Relaxed structures from a DFT study of these cases:
- a 2-atom Co cluster on bare TiC(100)
- a single Co adatom on bare TiC(100)
- a 3-atom Co cluster on bare TiC(100)
- a 4-atom Co cluster on bare TiC(100)
- a 5-atom Co cluster on bare TiC(100)
- a 6-atom Co cluster on bare TiC(100)

They can include metastable forms and reference structures, such as a clean host or a free molecule. Learned potentials proposed many of the starting structures, and made any amorphous part.

A slab (C52CoTi52, net moment 2.3 μB), relaxed in r2SCAN+rVV10 with the first 52 atoms held:
105
Lattice="11.0156 0 0 0 11.0156 0 0 0 25" pbc="T T F"
C 0 0 2
Ti 2.118 0.424 2
C 4.237 0.847 2
Ti 6.355 1.271 2
C 8.474 1.695 2
Ti 10.592 2.118 2
C 1.695 2.542 2
Ti 3.813 2.966 2
C 5.932 3.389 2
Ti 8.05 3.813 2
C 10.168 4.237 2
Ti 1.271 4.66 2
C 3.389 5.084 2
Ti 5.508 5.508 2
C 7.626 5.932 2
Ti 9.745 6.355 2
C 0.847 6.779 2
Ti 2.966 7.202 2
C 5.084 7.626 2
Ti 7.202 8.05 2
C 9.321 8.474 2
Ti 0.424 8.897 2
C 2.542 9.321 2
Ti 4.66 9.745 2
C 6.779 10.168 2
Ti 8.897 10.592 2
Ti 0 0 4.16
C 2.118 0.424 4.16
Ti 4.237 0.847 4.16
C 6.355 1.271 4.16
Ti 8.474 1.695 4.16
C 10.592 2.118 4.16
Ti 1.695 2.542 4.16
C 3.813 2.966 4.16
Ti 5.932 3.389 4.16
C 8.05 3.813 4.16
Ti 10.168 4.237 4.16
C 1.271 4.66 4.16
Ti 3.389 5.084 4.16
C 5.508 5.508 4.16
Ti 7.626 5.932 4.16
C 9.745 6.355 4.16
Ti 0.847 6.779 4.16
C 2.966 7.202 4.16
Ti 5.084 7.626 4.16
C 7.202 8.05 4.16
Ti 9.321 8.474 4.16
C 0.424 8.897 4.16
Ti 2.542 9.321 4.16
C 4.66 9.745 4.16
Ti 6.779 10.168 4.16
C 8.897 10.592 4.16
C 0.003 0.009 6.344
Ti 2.127 0.401 6.285
C 4.251 0.839 6.311
Ti 6.362 1.266 6.293
C 8.487 1.701 6.341
Ti 10.595 2.12 6.287
C 1.694 2.541 6.312
Ti 3.833 2.965 6.283
C 5.932 3.389 6.316
Ti 8.031 3.814 6.283
C 10.169 4.238 6.312
Ti 1.268 4.659 6.287
C 3.376 5.078 6.341
Ti 5.502 5.513 6.293
C 7.612 5.94 6.311
Ti 9.736 6.377 6.285
C 0.844 6.77 6.344
Ti 2.958 7.192 6.309
C 5.08 7.624 6.319
Ti 7.197 8.056 6.292
C 9.322 8.48 6.321
Ti 0.424 8.897 6.3
C 2.541 9.315 6.321
Ti 4.666 9.739 6.292
C 6.783 10.17 6.319
Ti 8.905 10.602 6.309
Ti 1.818 2.457 8.339
Ti 10.045 4.322 8.339
Ti 4.273 0.822 8.387
Ti 8.458 1.703 8.429
Ti 5.931 3.389 8.392
Ti 3.405 5.076 8.429
Ti 7.59 5.956 8.387
Ti 0.831 6.796 8.434
Ti 5.077 7.629 8.397
Ti 9.31 8.485 8.397
Ti 2.553 9.309 8.397
Ti 6.786 10.165 8.397
Ti 0.017 10.999 8.434
C 2.157 0.399 8.486
C 6.375 1.274 8.507
C 3.843 2.938 8.483
C 8.02 3.841 8.483
C 5.488 5.505 8.507
C 9.706 6.38 8.486
C 2.959 7.192 8.51
C 7.195 8.06 8.501
C 0.424 8.897 8.519
C 4.668 9.734 8.501
C 8.904 10.602 8.51
C 10.617 2.154 8.709
C 1.246 4.625 8.709
Co 0.424 3.39 10.004

A slab (C52CoTi52, net moment 1.9 μB), relaxed in r2SCAN+rVV10 with the first 52 atoms held:
105
Lattice="11.0156 0 0 0 11.0156 0 0 0 25" pbc="T T F"
C 0 0 2
Ti 2.118 0.424 2
C 4.237 0.847 2
Ti 6.355 1.271 2
C 8.474 1.695 2
Ti 10.592 2.118 2
C 1.695 2.542 2
Ti 3.813 2.966 2
C 5.932 3.389 2
Ti 8.05 3.813 2
C 10.168 4.237 2
Ti 1.271 4.66 2
C 3.389 5.084 2
Ti 5.508 5.508 2
C 7.626 5.932 2
Ti 9.745 6.355 2
C 0.847 6.779 2
Ti 2.966 7.202 2
C 5.084 7.626 2
Ti 7.202 8.05 2
C 9.321 8.474 2
Ti 0.424 8.897 2
C 2.542 9.321 2
Ti 4.66 9.745 2
C 6.779 10.168 2
Ti 8.897 10.592 2
Ti 0 0 4.16
C 2.118 0.424 4.16
Ti 4.237 0.847 4.16
C 6.355 1.271 4.16
Ti 8.474 1.695 4.16
C 10.592 2.118 4.16
Ti 1.695 2.542 4.16
C 3.813 2.966 4.16
Ti 5.932 3.389 4.16
C 8.05 3.813 4.16
Ti 10.168 4.237 4.16
C 1.271 4.66 4.16
Ti 3.389 5.084 4.16
C 5.508 5.508 4.16
Ti 7.626 5.932 4.16
C 9.745 6.355 4.16
Ti 0.847 6.779 4.16
C 2.966 7.202 4.16
Ti 5.084 7.626 4.16
C 7.202 8.05 4.16
Ti 9.321 8.474 4.16
C 0.424 8.897 4.16
Ti 2.542 9.321 4.16
C 4.66 9.745 4.16
Ti 6.779 10.168 4.16
C 8.897 10.592 4.16
C 0 0.002 6.331
Ti 2.121 0.422 6.299
C 4.239 0.847 6.32
Ti 6.35 1.269 6.293
C 8.476 1.695 6.331
Ti 10.593 2.119 6.286
C 1.692 2.542 6.329
Ti 3.82 2.968 6.292
C 5.929 3.389 6.32
Ti 8.047 3.814 6.299
C 10.169 4.234 6.329
Ti 1.272 4.663 6.298
C 3.39 5.085 6.319
Ti 5.506 5.51 6.294
C 7.625 5.932 6.318
Ti 9.742 6.362 6.292
C 0.847 6.781 6.32
Ti 2.967 7.204 6.295
C 5.084 7.626 6.317
Ti 7.2 8.049 6.295
C 9.321 8.472 6.32
Ti 0.426 8.892 6.293
C 2.543 9.32 6.318
Ti 4.662 9.743 6.294
C 6.778 10.167 6.318
Ti 8.896 10.59 6.299
Ti 4.242 0.84 8.397
Ti 8.428 1.682 8.402
Ti 1.744 2.548 8.4
Ti 5.927 3.394 8.397
Ti 10.153 4.284 8.4
Ti 3.393 5.092 8.396
Ti 7.616 5.936 8.395
Ti 0.852 6.783 8.398
Ti 5.083 7.626 8.397
Ti 9.315 8.469 8.398
Ti 2.55 9.316 8.395
Ti 6.775 10.159 8.395
Ti 0.007 10.969 8.401
C 2.135 0.413 8.504
C 6.355 1.271 8.503
C 10.588 2.112 8.516
C 3.816 2.967 8.504
C 8.035 3.825 8.504
C 1.284 4.679 8.51
C 5.507 5.512 8.503
C 9.744 6.358 8.504
C 2.97 7.206 8.503
C 7.201 8.05 8.502
C 0.425 8.897 8.504
C 4.663 9.743 8.502
C 8.89 10.582 8.504
Co 10.726 2.336 10.279

A slab (C52CoTi52, net moment 1.3 μB), relaxed in RPBE with the first 52 atoms held:
105
Lattice="11.0156 0 0 0 11.0156 0 0 0 25" pbc="T T F"
C 0 0 2
Ti 2.118 0.424 2
C 4.237 0.847 2
Ti 6.355 1.271 2
C 8.474 1.695 2
Ti 10.592 2.118 2
C 1.695 2.542 2
Ti 3.813 2.966 2
C 5.932 3.389 2
Ti 8.05 3.813 2
C 10.168 4.237 2
Ti 1.271 4.66 2
C 3.389 5.084 2
Ti 5.508 5.508 2
C 7.626 5.932 2
Ti 9.745 6.355 2
C 0.847 6.779 2
Ti 2.966 7.202 2
C 5.084 7.626 2
Ti 7.202 8.05 2
C 9.321 8.474 2
Ti 0.424 8.897 2
C 2.542 9.321 2
Ti 4.66 9.745 2
C 6.779 10.168 2
Ti 8.897 10.592 2
Ti 0 0 4.16
C 2.118 0.424 4.16
Ti 4.237 0.847 4.16
C 6.355 1.271 4.16
Ti 8.474 1.695 4.16
C 10.592 2.118 4.16
Ti 1.695 2.542 4.16
C 3.813 2.966 4.16
Ti 5.932 3.389 4.16
C 8.05 3.813 4.16
Ti 10.168 4.237 4.16
C 1.271 4.66 4.16
Ti 3.389 5.084 4.16
C 5.508 5.508 4.16
Ti 7.626 5.932 4.16
C 9.745 6.355 4.16
Ti 0.847 6.779 4.16
C 2.966 7.202 4.16
Ti 5.084 7.626 4.16
C 7.202 8.05 4.16
Ti 9.321 8.474 4.16
C 0.424 8.897 4.16
Ti 2.542 9.321 4.16
C 4.66 9.745 4.16
Ti 6.779 10.168 4.16
C 8.897 10.592 4.16
Ti 2.125 0.406 6.313
C 4.25 0.839 6.339
Ti 6.361 1.267 6.318
Ti 10.598 2.125 6.318
C 1.697 2.539 6.337
Ti 3.827 2.965 6.311
C 5.931 3.389 6.343
Ti 8.036 3.814 6.311
C 10.166 4.239 6.337
Ti 1.265 4.654 6.318
Ti 5.502 5.512 6.318
C 7.613 5.939 6.339
Ti 9.738 6.373 6.313
Ti 2.958 7.192 6.334
C 5.08 7.625 6.346
Ti 7.198 8.056 6.317
C 9.321 8.479 6.348
Ti 0.424 8.897 6.325
C 2.542 9.315 6.348
Ti 4.665 9.739 6.317
C 6.783 10.17 6.346
Ti 8.905 10.603 6.334
C 0.003 0.007 6.371
C 8.485 1.701 6.368
C 3.378 5.078 6.368
C 0.844 6.771 6.371
Ti 4.271 0.824 8.439
Ti 1.811 2.461 8.408
Ti 5.931 3.389 8.446
Ti 10.052 4.318 8.408
Ti 7.592 5.955 8.439
Ti 5.079 7.629 8.449
Ti 9.309 8.484 8.45
Ti 2.554 9.31 8.45
Ti 6.784 10.165 8.449
Ti 8.456 1.701 8.481
Ti 3.407 5.077 8.481
Ti 0.833 6.798 8.485
Ti 0.014 10.996 8.485
C 2.155 0.397 8.557
C 6.376 1.273 8.58
C 3.844 2.941 8.556
C 8.019 3.838 8.556
C 5.487 5.506 8.58
C 9.708 6.381 8.557
C 2.96 7.193 8.577
C 7.195 8.061 8.574
C 0.424 8.897 8.593
C 4.668 9.733 8.574
C 8.903 10.601 8.577
C 10.619 2.153 8.802
C 1.244 4.626 8.802
Co 0.424 3.389 10.069

A slab (C52Co2Ti52, net moment 5.1 μB), relaxed in r2SCAN+rVV10 with the first 52 atoms held:
106
Lattice="11.0156 0 0 0 11.0156 0 0 0 25" pbc="T T F"
C 0 0 2
Ti 2.118 0.424 2
C 4.237 0.847 2
Ti 6.355 1.271 2
C 8.474 1.695 2
Ti 10.592 2.118 2
C 1.695 2.542 2
Ti 3.813 2.966 2
C 5.932 3.389 2
Ti 8.05 3.813 2
C 10.168 4.237 2
Ti 1.271 4.66 2
C 3.389 5.084 2
Ti 5.508 5.508 2
C 7.626 5.932 2
Ti 9.745 6.355 2
C 0.847 6.779 2
Ti 2.966 7.202 2
C 5.084 7.626 2
Ti 7.202 8.05 2
C 9.321 8.474 2
Ti 0.424 8.897 2
C 2.542 9.321 2
Ti 4.66 9.745 2
C 6.779 10.168 2
Ti 8.897 10.592 2
Ti 0 0 4.16
C 2.118 0.424 4.16
Ti 4.237 0.847 4.16
C 6.355 1.271 4.16
Ti 8.474 1.695 4.16
C 10.592 2.118 4.16
Ti 1.695 2.542 4.16
C 3.813 2.966 4.16
Ti 5.932 3.389 4.16
C 8.05 3.813 4.16
Ti 10.168 4.237 4.16
C 1.271 4.66 4.16
Ti 3.389 5.084 4.16
C 5.508 5.508 4.16
Ti 7.626 5.932 4.16
C 9.745 6.355 4.16
Ti 0.847 6.779 4.16
C 2.966 7.202 4.16
Ti 5.084 7.626 4.16
C 7.202 8.05 4.16
Ti 9.321 8.474 4.16
C 0.424 8.897 4.16
Ti 2.542 9.321 4.16
C 4.66 9.745 4.16
Ti 6.779 10.168 4.16
C 8.897 10.592 4.16
C 11.014 0.002 6.317
Ti 2.115 0.426 6.294
C 4.235 0.848 6.327
Ti 6.355 1.277 6.294
C 8.475 1.698 6.319
Ti 10.593 2.121 6.291
C 1.693 2.542 6.315
Ti 3.81 2.969 6.29
C 5.932 3.389 6.318
Ti 8.053 3.81 6.29
C 10.17 4.237 6.315
Ti 1.27 4.658 6.291
C 3.388 5.081 6.319
Ti 5.508 5.502 6.294
C 7.628 5.931 6.326
Ti 9.748 6.353 6.294
C 0.849 6.777 6.317
Ti 2.961 7.198 6.294
C 5.085 7.627 6.338
Ti 7.203 8.049 6.301
C 9.323 8.473 6.328
Ti 0.424 8.897 6.289
C 2.54 9.321 6.328
Ti 4.66 9.745 6.301
C 6.778 10.167 6.338
Ti 8.902 10.596 6.294
Ti 11.014 0.012 8.393
Ti 4.217 0.89 8.397
Ti 8.485 1.712 8.397
Ti 1.686 2.544 8.394
Ti 5.931 3.389 8.395
Ti 10.177 4.234 8.394
Ti 3.378 5.067 8.397
Ti 7.646 5.888 8.396
Ti 0.849 6.767 8.393
Ti 5.04 7.561 8.418
Ti 9.367 8.473 8.398
Ti 2.496 9.321 8.398
Ti 6.822 10.234 8.418
C 2.106 0.433 8.503
C 6.366 1.287 8.505
C 10.594 2.123 8.499
C 3.809 2.964 8.499
C 8.054 3.815 8.499
C 1.269 4.656 8.499
C 5.497 5.492 8.505
C 9.757 6.346 8.503
C 2.954 7.186 8.505
C 7.246 8.021 8.526
C 0.424 8.897 8.499
C 4.617 9.773 8.526
C 8.909 10.609 8.505
Co 6.924 8.235 10.301
Co 4.939 9.56 10.301

A slab (C52Co2Ti52, net moment 2.8 μB), relaxed in RPBE with the first 52 atoms held:
106
Lattice="11.0156 0 0 0 11.0156 0 0 0 25" pbc="T T F"
C 0 0 2
Ti 2.118 0.424 2
C 4.237 0.847 2
Ti 6.355 1.271 2
C 8.474 1.695 2
Ti 10.592 2.118 2
C 1.695 2.542 2
Ti 3.813 2.966 2
C 5.932 3.389 2
Ti 8.05 3.813 2
C 10.168 4.237 2
Ti 1.271 4.66 2
C 3.389 5.084 2
Ti 5.508 5.508 2
C 7.626 5.932 2
Ti 9.745 6.355 2
C 0.847 6.779 2
Ti 2.966 7.202 2
C 5.084 7.626 2
Ti 7.202 8.05 2
C 9.321 8.474 2
Ti 0.424 8.897 2
C 2.542 9.321 2
Ti 4.66 9.745 2
C 6.779 10.168 2
Ti 8.897 10.592 2
Ti 0 0 4.16
C 2.118 0.424 4.16
Ti 4.237 0.847 4.16
C 6.355 1.271 4.16
Ti 8.474 1.695 4.16
C 10.592 2.118 4.16
Ti 1.695 2.542 4.16
C 3.813 2.966 4.16
Ti 5.932 3.389 4.16
C 8.05 3.813 4.16
Ti 10.168 4.237 4.16
C 1.271 4.66 4.16
Ti 3.389 5.084 4.16
C 5.508 5.508 4.16
Ti 7.626 5.932 4.16
C 9.745 6.355 4.16
Ti 0.847 6.779 4.16
C 2.966 7.202 4.16
Ti 5.084 7.626 4.16
C 7.202 8.05 4.16
Ti 9.321 8.474 4.16
C 0.424 8.897 4.16
Ti 2.542 9.321 4.16
C 4.66 9.745 4.16
Ti 6.779 10.168 4.16
C 8.897 10.592 4.16
C 0 0.002 6.345
Ti 2.117 0.425 6.321
Ti 6.356 1.275 6.321
C 8.475 1.699 6.345
Ti 10.593 2.12 6.315
C 1.694 2.542 6.343
Ti 3.811 2.968 6.314
C 5.932 3.389 6.345
Ti 8.052 3.811 6.314
C 10.169 4.237 6.343
Ti 1.27 4.658 6.315
C 3.388 5.08 6.345
Ti 5.506 5.504 6.321
Ti 9.746 6.354 6.32
C 0.847 6.777 6.345
Ti 2.963 7.199 6.32
Ti 7.198 8.053 6.333
Ti 0.424 8.897 6.313
Ti 4.665 9.742 6.333
Ti 8.9 10.595 6.32
C 4.237 0.847 6.357
C 7.626 5.932 6.357
C 5.083 7.624 6.361
C 9.321 8.474 6.358
C 2.541 9.32 6.358
C 6.78 10.17 6.361
Ti -0.001 0.015 8.445
Ti 8.488 1.714 8.445
Ti 1.686 2.546 8.444
Ti 5.931 3.389 8.446
Ti 10.177 4.233 8.445
Ti 3.375 5.065 8.445
Ti 0.848 6.764 8.445
Ti 4.218 0.898 8.452
Ti 7.645 5.881 8.452
Ti 5.035 7.554 8.486
Ti 9.372 8.476 8.453
Ti 2.491 9.319 8.453
Ti 6.828 10.241 8.486
C 2.107 0.432 8.575
C 6.366 1.291 8.574
C 10.595 2.124 8.571
C 3.809 2.963 8.572
C 8.054 3.816 8.572
C 1.268 4.655 8.571
C 5.497 5.488 8.574
C 9.755 6.347 8.575
C 2.951 7.183 8.575
C 7.236 8.028 8.607
C 0.424 8.897 8.572
C 4.627 9.767 8.606
C 8.912 10.611 8.575
Co 6.864 8.278 10.346
Co 4.997 9.519 10.345

A slab (C52Co3Ti52, net moment 6.2 μB), relaxed in r2SCAN+rVV10 with the first 52 atoms held:
107
Lattice="11.0156 0 0 0 11.0156 0 0 0 25" pbc="T T F"
C 0 0 2
Ti 2.118 0.424 2
C 4.237 0.847 2
Ti 6.355 1.271 2
C 8.474 1.695 2
Ti 10.592 2.118 2
C 1.695 2.542 2
Ti 3.813 2.966 2
C 5.932 3.389 2
Ti 8.05 3.813 2
C 10.168 4.237 2
Ti 1.271 4.66 2
C 3.389 5.084 2
Ti 5.508 5.508 2
C 7.626 5.932 2
Ti 9.745 6.355 2
C 0.847 6.779 2
Ti 2.966 7.202 2
C 5.084 7.626 2
Ti 7.202 8.05 2
C 9.321 8.474 2
Ti 0.424 8.897 2
C 2.542 9.321 2
Ti 4.66 9.745 2
C 6.779 10.168 2
Ti 8.897 10.592 2
Ti 0 0 4.16
C 2.118 0.424 4.16
Ti 4.237 0.847 4.16
C 6.355 1.271 4.16
Ti 8.474 1.695 4.16
C 10.592 2.118 4.16
Ti 1.695 2.542 4.16
C 3.813 2.966 4.16
Ti 5.932 3.389 4.16
C 8.05 3.813 4.16
Ti 10.168 4.237 4.16
C 1.271 4.66 4.16
Ti 3.389 5.084 4.16
C 5.508 5.508 4.16
Ti 7.626 5.932 4.16
C 9.745 6.355 4.16
Ti 0.847 6.779 4.16
C 2.966 7.202 4.16
Ti 5.084 7.626 4.16
C 7.202 8.05 4.16
Ti 9.321 8.474 4.16
C 0.424 8.897 4.16
Ti 2.542 9.321 4.16
C 4.66 9.745 4.16
Ti 6.779 10.168 4.16
C 8.897 10.592 4.16
C 11.01 0.004 6.321
Ti 2.105 0.436 6.294
C 4.221 0.85 6.347
Ti 6.337 1.265 6.287
C 8.471 1.691 6.324
Ti 10.592 2.118 6.286
C 1.697 2.546 6.324
Ti 3.832 2.972 6.287
C 5.948 3.387 6.347
Ti 8.063 3.801 6.294
C 10.174 4.232 6.321
Ti 1.291 4.683 6.272
C 3.404 5.096 6.314
Ti 5.525 5.503 6.304
C 7.634 5.914 6.343
Ti 9.741 6.364 6.28
C 0.856 6.791 6.309
Ti 2.976 7.213 6.287
C 5.084 7.626 6.322
Ti 7.192 8.04 6.287
C 9.312 8.461 6.309
Ti 0.428 8.889 6.28
C 2.534 9.339 6.343
Ti 4.643 9.75 6.304
C 6.764 10.156 6.314
Ti 8.877 10.569 6.273
Ti 4.235 0.853 8.435
Ti 8.378 1.577 8.372
Ti 1.79 2.66 8.372
Ti 5.933 3.383 8.435
Ti 10.247 4.355 8.368
Ti 3.421 5.126 8.387
Ti 7.636 5.935 8.432
Ti 0.871 6.808 8.382
Ti 5.084 7.626 8.399
Ti 9.298 8.444 8.382
Ti 2.532 9.317 8.432
Ti 6.747 10.126 8.387
Ti 10.937 10.897 8.368
C 6.328 1.239 8.504
C 3.84 2.998 8.504
C 1.316 4.716 8.468
C 5.531 5.505 8.509
C 9.77 6.365 8.488
C 2.972 7.229 8.51
C 7.196 8.023 8.51
C 0.399 8.887 8.488
C 4.637 9.747 8.509
C 8.852 10.536 8.467
C 2.031 0.484 8.748
C 10.593 2.12 8.72
C 8.137 3.752 8.747
Co 0.681 1.383 10.121
Co 9.485 2.851 10.121
Co 10.581 2.103 12.035

A slab (C52Co3Ti52, net moment 6.3 μB), relaxed in r2SCAN+rVV10 with the first 52 atoms held:
107
Lattice="11.0156 0 0 0 11.0156 0 0 0 25" pbc="T T F"
C 0 0 2
Ti 2.118 0.424 2
C 4.237 0.847 2
Ti 6.355 1.271 2
C 8.474 1.695 2
Ti 10.592 2.118 2
C 1.695 2.542 2
Ti 3.813 2.966 2
C 5.932 3.389 2
Ti 8.05 3.813 2
C 10.168 4.237 2
Ti 1.271 4.66 2
C 3.389 5.084 2
Ti 5.508 5.508 2
C 7.626 5.932 2
Ti 9.745 6.355 2
C 0.847 6.779 2
Ti 2.966 7.202 2
C 5.084 7.626 2
Ti 7.202 8.05 2
C 9.321 8.474 2
Ti 0.424 8.897 2
C 2.542 9.321 2
Ti 4.66 9.745 2
C 6.779 10.168 2
Ti 8.897 10.592 2
Ti 0 0 4.16
C 2.118 0.424 4.16
Ti 4.237 0.847 4.16
C 6.355 1.271 4.16
Ti 8.474 1.695 4.16
C 10.592 2.118 4.16
Ti 1.695 2.542 4.16
C 3.813 2.966 4.16
Ti 5.932 3.389 4.16
C 8.05 3.813 4.16
Ti 10.168 4.237 4.16
C 1.271 4.66 4.16
Ti 3.389 5.084 4.16
C 5.508 5.508 4.16
Ti 7.626 5.932 4.16
C 9.745 6.355 4.16
Ti 0.847 6.779 4.16
C 2.966 7.202 4.16
Ti 5.084 7.626 4.16
C 7.202 8.05 4.16
Ti 9.321 8.474 4.16
C 0.424 8.897 4.16
Ti 2.542 9.321 4.16
C 4.66 9.745 4.16
Ti 6.779 10.168 4.16
C 8.897 10.592 4.16
C 0.002 0.006 6.335
Ti 2.119 0.428 6.291
C 4.234 0.852 6.329
Ti 6.359 1.276 6.288
C 8.471 1.696 6.318
Ti 10.59 2.12 6.296
C 1.697 2.539 6.333
Ti 3.814 2.964 6.295
C 5.933 3.39 6.316
Ti 8.049 3.812 6.29
C 10.166 4.235 6.319
Ti 1.272 4.66 6.296
C 3.39 5.089 6.332
Ti 5.509 5.506 6.295
C 7.628 5.929 6.317
Ti 9.739 6.348 6.288
C 0.852 6.773 6.337
Ti 2.969 7.198 6.291
C 5.082 7.622 6.328
Ti 7.203 8.047 6.285
C 9.315 8.471 6.321
Ti 0.422 8.897 6.309
C 2.545 9.322 6.303
Ti 4.669 9.747 6.289
C 6.783 10.17 6.314
Ti 8.888 10.595 6.289
Ti 10.958 0.037 8.414
Ti 4.282 0.871 8.403
Ti 8.46 1.703 8.396
Ti 1.693 2.573 8.408
Ti 5.941 3.394 8.392
Ti 10.155 4.227 8.395
Ti 3.41 5.056 8.406
Ti 7.627 5.92 8.394
Ti 0.809 6.724 8.416
Ti 5.132 7.621 8.401
Ti 9.272 8.463 8.386
Ti 2.608 9.334 8.365
Ti 6.78 10.174 8.388
C 6.356 1.277 8.501
C 10.582 2.122 8.502
C 3.823 2.979 8.507
C 8.048 3.811 8.501
C 1.265 4.652 8.506
C 5.522 5.501 8.501
C 9.738 6.338 8.508
C 7.198 8.045 8.5
C 0.345 8.882 8.486
C 4.697 9.753 8.484
C 8.889 10.604 8.507
C 2.134 0.457 8.613
C 2.993 7.18 8.616
Co 2.707 7.895 10.344
Co 0.716 8.956 10.271
Co 2.149 10.702 10.342

A slab (C52Co3Ti52, net moment 6.4 μB), relaxed in r2SCAN+rVV10 with the first 52 atoms held:
107
Lattice="11.0156 0 0 0 11.0156 0 0 0 25" pbc="T T F"
C 0 0 2
Ti 2.118 0.424 2
C 4.237 0.847 2
Ti 6.355 1.271 2
C 8.474 1.695 2
Ti 10.592 2.118 2
C 1.695 2.542 2
Ti 3.813 2.966 2
C 5.932 3.389 2
Ti 8.05 3.813 2
C 10.168 4.237 2
Ti 1.271 4.66 2
C 3.389 5.084 2
Ti 5.508 5.508 2
C 7.626 5.932 2
Ti 9.745 6.355 2
C 0.847 6.779 2
Ti 2.966 7.202 2
C 5.084 7.626 2
Ti 7.202 8.05 2
C 9.321 8.474 2
Ti 0.424 8.897 2
C 2.542 9.321 2
Ti 4.66 9.745 2
C 6.779 10.168 2
Ti 8.897 10.592 2
Ti 0 0 4.16
C 2.118 0.424 4.16
Ti 4.237 0.847 4.16
C 6.355 1.271 4.16
Ti 8.474 1.695 4.16
C 10.592 2.118 4.16
Ti 1.695 2.542 4.16
C 3.813 2.966 4.16
Ti 5.932 3.389 4.16
C 8.05 3.813 4.16
Ti 10.168 4.237 4.16
C 1.271 4.66 4.16
Ti 3.389 5.084 4.16
C 5.508 5.508 4.16
Ti 7.626 5.932 4.16
C 9.745 6.355 4.16
Ti 0.847 6.779 4.16
C 2.966 7.202 4.16
Ti 5.084 7.626 4.16
C 7.202 8.05 4.16
Ti 9.321 8.474 4.16
C 0.424 8.897 4.16
Ti 2.542 9.321 4.16
C 4.66 9.745 4.16
Ti 6.779 10.168 4.16
C 8.897 10.592 4.16
C 11.012 0.005 6.32
Ti 2.105 0.435 6.293
C 4.22 0.85 6.344
Ti 6.338 1.265 6.292
C 8.472 1.692 6.323
Ti 10.592 2.118 6.292
C 1.697 2.545 6.323
Ti 3.83 2.971 6.291
C 5.948 3.387 6.344
Ti 8.063 3.802 6.293
C 10.172 4.232 6.32
Ti 1.291 4.683 6.277
C 3.402 5.096 6.314
Ti 5.525 5.503 6.307
C 7.634 5.913 6.34
Ti 9.74 6.364 6.284
C 0.856 6.79 6.308
Ti 2.975 7.212 6.291
C 5.084 7.626 6.321
Ti 7.193 8.04 6.291
C 9.312 8.463 6.308
Ti 0.428 8.889 6.284
C 2.534 9.339 6.34
Ti 4.643 9.749 6.307
C 6.766 10.156 6.314
Ti 8.877 10.57 6.277
Ti 4.234 0.854 8.434
Ti 8.386 1.585 8.375
Ti 1.782 2.652 8.375
Ti 5.934 3.383 8.434
Ti 10.239 4.348 8.369
Ti 3.418 5.122 8.389
Ti 7.635 5.934 8.432
Ti 0.868 6.806 8.383
Ti 5.084 7.626 8.397
Ti 9.3 8.447 8.383
Ti 2.533 9.318 8.432
Ti 6.75 10.13 8.389
Ti 10.945 10.904 8.369
C 6.329 1.24 8.503
C 3.839 2.997 8.503
C 1.313 4.715 8.469
C 5.529 5.506 8.509
C 9.768 6.365 8.486
C 2.972 7.229 8.508
C 7.197 8.024 8.508
C 0.401 8.887 8.486
C 4.64 9.746 8.509
C 8.855 10.537 8.469
C 2.04 0.478 8.742
C 10.592 2.119 8.698
C 8.128 3.759 8.743
Co 0.676 1.386 10.133
Co 9.492 2.85 10.133
Co 10.59 2.115 12.046

A slab (C52Co3Ti52, net moment 5.8 μB), relaxed in RPBE with the first 52 atoms held:
107
Lattice="11.0156 0 0 0 11.0156 0 0 0 25" pbc="T T F"
C 0 0 2
Ti 2.118 0.424 2
C 4.237 0.847 2
Ti 6.355 1.271 2
C 8.474 1.695 2
Ti 10.592 2.118 2
C 1.695 2.542 2
Ti 3.813 2.966 2
C 5.932 3.389 2
Ti 8.05 3.813 2
C 10.168 4.237 2
Ti 1.271 4.66 2
C 3.389 5.084 2
Ti 5.508 5.508 2
C 7.626 5.932 2
Ti 9.745 6.355 2
C 0.847 6.779 2
Ti 2.966 7.202 2
C 5.084 7.626 2
Ti 7.202 8.05 2
C 9.321 8.474 2
Ti 0.424 8.897 2
C 2.542 9.321 2
Ti 4.66 9.745 2
C 6.779 10.168 2
Ti 8.897 10.592 2
Ti 0 0 4.16
C 2.118 0.424 4.16
Ti 4.237 0.847 4.16
C 6.355 1.271 4.16
Ti 8.474 1.695 4.16
C 10.592 2.118 4.16
Ti 1.695 2.542 4.16
C 3.813 2.966 4.16
Ti 5.932 3.389 4.16
C 8.05 3.813 4.16
Ti 10.168 4.237 4.16
C 1.271 4.66 4.16
Ti 3.389 5.084 4.16
C 5.508 5.508 4.16
Ti 7.626 5.932 4.16
C 9.745 6.355 4.16
Ti 0.847 6.779 4.16
C 2.966 7.202 4.16
Ti 5.084 7.626 4.16
C 7.202 8.05 4.16
Ti 9.321 8.474 4.16
C 0.424 8.897 4.16
Ti 2.542 9.321 4.16
C 4.66 9.745 4.16
Ti 6.779 10.168 4.16
C 8.897 10.592 4.16
Ti 2.118 0.426 6.321
Ti 6.359 1.276 6.313
C 8.471 1.696 6.344
Ti 10.59 2.12 6.322
Ti 3.814 2.964 6.322
C 5.933 3.39 6.344
Ti 8.048 3.813 6.315
C 10.166 4.235 6.346
Ti 1.271 4.66 6.322
Ti 5.507 5.507 6.321
C 7.627 5.93 6.344
Ti 9.74 6.35 6.315
Ti 2.967 7.199 6.322
Ti 7.203 8.048 6.311
C 9.317 8.472 6.35
Ti 0.426 8.897 6.341
C 2.546 9.322 6.331
Ti 4.667 9.747 6.316
C 6.784 10.171 6.341
Ti 8.891 10.595 6.315
C 0.002 0.005 6.365
C 4.235 0.852 6.357
C 1.697 2.539 6.362
C 3.39 5.088 6.361
C 0.851 6.773 6.367
C 5.084 7.623 6.356
Ti 8.461 1.705 8.447
Ti 5.941 3.394 8.445
Ti 10.154 4.227 8.446
Ti 7.627 5.92 8.445
Ti 9.272 8.463 8.438
Ti 2.61 9.334 8.429
Ti 6.782 10.175 8.439
Ti 10.96 0.042 8.473
Ti 4.284 0.869 8.457
Ti 1.692 2.573 8.462
Ti 3.409 5.054 8.462
Ti 0.811 6.72 8.476
Ti 5.133 7.622 8.455
C 6.354 1.277 8.572
C 10.578 2.124 8.571
C 3.821 2.977 8.579
C 8.046 3.812 8.573
C 1.262 4.647 8.577
C 5.519 5.502 8.574
C 9.736 6.338 8.578
C 7.199 8.046 8.572
C 0.354 8.883 8.565
C 4.697 9.753 8.55
C 8.887 10.604 8.577
C 2.129 0.453 8.699
C 2.987 7.18 8.699
Co 2.674 7.889 10.432
Co 0.72 8.955 10.367
Co 2.115 10.693 10.43
